Relaxed structures from a DFT study of gaseous MgClBr; name: bromochloromagnesium

They can include metastable forms and fragments. An ion may have rearranged or come apart. Learned potentials proposed many of the starting structures.

The neutral form of MgClBr (1 Br, 1 Cl and 1 Mg atoms, singlet), relaxed in ωB97X-D3(BJ):
3
pbc="F F F"
Mg 0.043 -0.005 0.02
Cl 2.055 -0.219 0.8
Br -2.098 0.224 -0.82

The cation of MgClBr (1 Br, 1 Cl and 1 Mg atoms, charge +1, doublet), relaxed in ωB97X-D3(BJ):
3
pbc="F F F"
Mg -0.083 -1.184 -0.061
Cl 1.37 0.351 0.546
Br -1.287 0.833 -0.485

The anion of MgClBr (1 Br, 1 Cl and 1 Mg atoms, charge -1, doublet), relaxed in ωB97X-D3(BJ):
3
pbc="F F F"
Mg -0.228 -0.331 0.73
Cl 2.012 0.001 0.335
Br -1.784 0.33 -1.065
